Relaxed structures from a DFT study of these cases:
- the sublimation Ga2(NEt2)2(tBu)2H2(s) → Ga2(NEt2)2(tBu)2H2(g); molecular crystal, 2 formula units per primitive cell
- the sublimation 1/2 Ga2(NEt2)2(tBu)2H2(s) → GaC8H20N(g); molecular crystal, 2 formula units per primitive cell
- solid Ga2(NEt2)2(tBu)2H2; molecular crystal, 2 formula units per primitive cell
- gaseous Ga2(NEt2)2(tBu)2H2; 2 formula units per primitive cell
- gaseous GaC8H20N, the monomer of Ga2(NEt2)2(tBu)2H2; 2 formula units per primitive cell

They can include metastable forms, forms that only their symmetry keeps from distorting, and reference structures, such as a clean host or a free molecule. Many lattices were held, and may come from another functional.

The crystal (GaC8H20N), relaxed in rev-vdW-DF2 with the lattice free:
{"group": "P2_1/c", "cell": {"a": 9.225, "b": 11.393, "c": 10.316, "beta": 109.6}, "sites": [["C", "4e", 0.0461, 0.5018, 0.241], ["C", "4e", 0.1612, 0.6917, 0.3461], ["C", "4e", 0.187, 0.5822, 0.271], ["C", "4e", 0.2036, 0.6186, 0.1335], ["C", "4e", 0.2484, 0.2391, 0.0329], ["C", "4e", 0.321, 0.5063, 0.6455], ["C", "4e", 0.3721, 0.0157, 0.3005], ["C", "4e", 0.4096, 0.1865, 0.0907], ["Ga", "4e", 0.3712, 0.0161, 0.8724], ["H", "4e", 0.0264, 0.027, 0.836], ["H", "4e", 0.0567, 0.0776, 0.6834], ["H", "4e", 0.0588, 0.049, 0.3226], ["H", "4e", 0.0595, 0.7408, 0.2795], ["H", "4e", 0.0974, 0.6635, 0.0686], ["H", "4e", 0.1385, 0.6698, 0.4415], ["H", "4e", 0.1735, 0.2109, 0.0908], ["H", "4e", 0.1927, 0.2148, 0.9238], ["H", "4e", 0.1978, 0.0166, 0.0979], ["H", "4e", 0.221, 0.5425, 0.074], ["H", "4e", 0.2555, 0.1645, 0.5394], ["H", "4e", 0.2597, 0.7473, 0.8731], ["H", "4e", 0.3003, 0.6799, 0.1471], ["H", "4e", 0.3055, 0.5404, 0.8471], ["H", "4e", 0.3309, 0.6008, 0.6273], ["H", "4e", 0.3543, 0.1076, 0.3251], ["H", "4e", 0.3887, 0.138, 0.8059], ["H", "4e", 0.4616, 0.2117, 0.2], ["H", "4e", 0.4827, 0.225, 0.0362], ["H", "4e", 0.495, 0.5057, 0.85], ["N", "4e", 0.4143, 0.0569, 0.0749]]}

A free molecule (16 C, 2 Ga, 40 H and 2 N atoms), relaxed in rev-vdW-DF2:
60
pbc="F F F"
H -3.918 -1.748 -1.489
H -3.034 -0.895 -2.771
H -2.242 -2.214 -1.866
H -1.597 2.457 -3.468
H -2.896 1.658 -2.559
H -1.743 2.727 -1.715
H 3.918 1.748 1.489
H 3.034 0.895 2.771
H 2.242 2.214 1.866
H 1.597 -2.457 3.468
H 2.896 -1.658 2.559
H 1.743 -2.727 1.715
H -2.019 3.737 0.842
H -3.174 3.395 2.154
H -3.222 2.434 0.657
H -1.707 0.116 3.254
H -3.026 0.285 2.069
H -2.999 1.305 3.523
H -0.109 3.491 2.559
H 0.006 2.019 3.559
H -1.338 3.159 3.804
H 2.019 -3.737 -0.842
H 3.174 -3.395 -2.154
H 3.222 -2.434 -0.657
H 1.707 -0.116 -3.254
H 3.026 -0.285 -2.069
H 2.999 -1.305 -3.523
H 0.109 -3.491 -2.559
H -0.006 -2.019 -3.559
H 1.338 -3.159 -3.804
H -2.441 -0.864 0.257
H -3.145 0.479 -0.654
H 0.141 1.16 -2.325
H -1.014 0.057 -3.085
H 2.441 0.864 -0.257
H 3.145 -0.479 0.654
H -0.141 -1.16 2.325
H 1.014 -0.057 3.085
H 0.495 2.459 -0.199
H -0.495 -2.459 0.199
C -2.93 -1.358 -1.778
C -1.843 1.972 -2.511
C 2.93 1.358 1.778
C 1.843 -1.972 2.511
C -2.542 2.924 1.374
C -2.358 0.843 2.744
C -0.696 2.686 3.033
C 2.542 -2.924 -1.374
C 2.358 -0.843 -2.744
C 0.696 -2.686 -3.033
C -2.438 -0.368 -0.725
C -0.897 0.797 -2.273
C 2.438 0.368 0.725
C 0.897 -0.797 2.273
C -1.563 1.93 2.015
C 1.563 -1.93 -2.015
N -1.059 0.136 -0.952
N 1.059 -0.136 0.952
Ga -0.32 1.326 0.545
Ga 0.32 -1.326 -0.545

A free molecule (8 C, 1 Ga, 20 H and 1 N atoms), relaxed in rev-vdW-DF2:
30
pbc="F F F"
H -2.012 -1.154 1.489
H 0.827 3.036 -1.823
H -0.906 3.06 -1.423
H 0.29 2.749 -0.142
H -3.735 -0.208 -2.785
H -2.024 -0.158 -3.264
H -2.595 -1.433 -2.159
H 1.455 -2.723 0.32
H 2.957 -1.935 0.856
H 2.031 -1.252 -0.502
H 1.363 1.103 2.419
H 1.999 1.02 0.758
H 2.902 0.271 2.095
H 0.564 -2.596 2.733
H 0.539 -1.04 3.594
H 2.094 -1.823 3.218
H 0.957 0.603 -1.254
H -0.191 0.892 -2.558
H -3.116 0.264 -0.404
H -2.607 1.574 -1.475
N -1.049 0.369 -0.699
Ga -0.708 -0.592 0.828
C 0.051 2.563 -1.201
C -2.706 -0.371 -2.427
C 1.932 -1.742 0.48
C 1.885 0.454 1.696
C 1.076 -1.625 2.829
C -0.022 1.057 -1.476
C -2.41 0.516 -1.213
C 1.158 -0.882 1.489
